Relaxed point defects in Nb2Ni7 (C2/m)

Each is one defect in a periodic cell, named by the atoms that it adds and removes. Nearby atoms may have rearranged, and its site needn't be the most stable one. Unless it was free, the lattice is the bulk crystal's, which may come from another functional.

One Nb vacancy (Nb15Ni56, net moment 2.4 μB), relaxed in r2SCAN:
71
Lattice="-5.6227 3.5997 -7.2338 4.1029 8.9991 -0.0069 6.6859 1.7998 -7.2544" pbc="T T T"
Nb 1.888 7.193 -12.834
Nb 5.988 12.624 -12.842
Ni 0.214 5.408 -12.054
Ni 4.323 10.813 -12.058
Ni 2.69 12.607 -11.259
Ni 2.716 5.408 -11.237
Ni 2.714 8.982 -11.243
Ni 0.939 7.207 -10.464
Ni 5.049 9.005 -10.494
Ni 0.949 10.797 -10.48
Ni 5.047 12.607 -10.473
Ni 3.441 3.61 -9.687
Ni -0.675 5.395 -9.66
Ni 3.432 7.197 -9.673
Ni -0.677 8.994 -9.662
Ni 3.434 10.809 -9.673
Nb 1.745 5.395 -8.878
Nb 5.872 7.183 -8.927
Nb 1.783 9.044 -8.853
Nb 5.859 10.806 -8.892
Nb 1.773 12.602 -8.877
Nb -2.31 7.156 -8.834
Ni 4.226 5.396 -8.069
Ni 8.329 7.197 -8.051
Ni 8.324 10.792 -8.069
Ni 0.124 3.597 -7.962
Ni -3.986 5.397 -8.024
Ni 0.125 7.208 -8.018
Ni 4.225 8.992 -8.042
Ni 0.109 10.82 -8.04
Ni 6.691 5.393 -7.262
Ni 6.67 8.993 -7.258
Ni 2.57 3.595 -7.243
Ni -1.497 5.341 -7.158
Ni 2.561 7.193 -7.232
Ni -1.52 9.013 -7.234
Ni 2.601 10.862 -7.173
Ni 5.052 3.595 -6.474
Ni 0.93 5.363 -6.45
Ni 5.048 7.179 -6.473
Ni 9.149 9.011 -6.468
Ni 5.035 10.825 -6.466
Ni -3.139 3.605 -6.411
Ni -3.156 7.198 -6.43
Ni 0.944 9.018 -6.443
Nb 3.385 1.806 -5.607
Nb 3.39 5.38 -5.61
Nb -0.696 7.211 -5.593
Nb 7.506 7.197 -5.608
Nb 3.405 8.989 -5.611
Ni 1.65 3.595 -4.85
Ni -2.345 5.376 -4.802
Ni 5.842 5.391 -4.826
Ni 1.73 7.188 -4.813
Ni 5.832 8.997 -4.83
Ni 1.757 10.832 -4.817
Ni 0.1 1.852 -4.065
Ni 0.1 5.343 -4.057
Ni 4.186 3.597 -4.012
Ni 4.22 7.181 -4.025
Ni 0.137 9.028 -4.006
Ni -1.593 3.601 -3.329
Ni 2.463 8.999 -3.258
Ni 2.462 1.809 -3.247
Ni 2.469 5.373 -3.246
Ni 0.865 3.598 -2.456
Ni 0.834 7.167 -2.478
Ni 4.936 9.028 -2.492
Nb -0.813 1.812 -1.679
Nb 3.283 7.199 -1.667
Ni 0.013 0.008 -0.021

One Ni vacancy (Nb16Ni55), relaxed in r2SCAN:
71
Lattice="-5.6227 3.5997 -7.2338 4.1029 8.9991 -0.0069 6.6859 1.7998 -7.2544" pbc="T T T"
Ni 1.074 5.406 -14.443
Nb 1.904 7.161 -12.768
Nb 6.008 12.639 -12.775
Ni 4.321 10.785 -12.073
Ni 0.227 5.403 -11.997
Ni 2.697 8.996 -11.248
Ni 2.678 12.595 -11.249
Ni 5.032 5.397 -10.509
Ni 0.891 7.253 -10.479
Ni 5.061 8.993 -10.492
Ni 0.945 10.801 -10.469
Ni 4.997 12.55 -10.492
Ni 3.415 3.603 -9.729
Ni -0.672 5.403 -9.669
Ni 3.413 7.192 -9.726
Ni -0.69 9.022 -9.659
Ni 3.42 10.784 -9.675
Nb 1.804 5.4 -9.054
Nb -2.343 7.204 -8.876
Nb 5.868 7.188 -8.914
Nb 1.76 9.003 -8.877
Nb 5.874 10.795 -8.896
Nb 1.759 12.599 -8.885
Ni 0.131 3.615 -8.051
Ni 4.218 5.396 -8.081
Ni -3.991 5.394 -8.003
Ni 0.123 7.187 -8.046
Ni 8.326 7.201 -8.043
Ni 4.226 8.988 -8.05
Ni 0.117 10.811 -8.002
Ni 8.333 10.804 -8.049
Ni 2.591 3.618 -7.282
Ni 2.581 7.181 -7.281
Ni 6.694 8.994 -7.257
Ni 2.599 10.803 -7.253
Ni -1.517 5.398 -7.247
Ni 6.695 5.375 -7.234
Ni -1.508 9.021 -7.214
Ni 0.963 5.4 -6.516
Ni 5.047 7.193 -6.472
Ni 5.058 10.798 -6.465
Ni -3.148 3.602 -6.412
Ni 5.061 3.602 -6.45
Ni -3.167 7.189 -6.437
Ni 0.936 9.005 -6.448
Ni 9.167 9.006 -6.445
Nb 3.397 1.809 -5.608
Nb -0.687 3.605 -5.601
Nb 3.396 5.403 -5.614
Nb -0.699 7.19 -5.609
Nb 7.498 7.197 -5.608
Nb 3.396 8.993 -5.615
Ni 1.745 3.602 -4.829
Ni -2.356 5.392 -4.806
Ni 5.839 5.408 -4.833
Ni 1.739 7.199 -4.83
Ni 5.838 8.999 -4.826
Ni 1.749 10.804 -4.819
Ni 0.116 1.799 -4.012
Ni 4.2 3.612 -4.01
Ni 0.127 5.398 -4.022
Ni 4.215 7.2 -4.02
Ni 0.116 8.996 -4.008
Ni 2.464 1.801 -3.232
Ni 2.473 5.403 -3.238
Ni 2.473 8.997 -3.246
Ni 0.845 3.597 -2.431
Ni 0.849 7.195 -2.432
Ni 4.941 9.001 -2.426
Nb -0.821 1.8 -1.648
Nb 3.288 7.207 -1.638
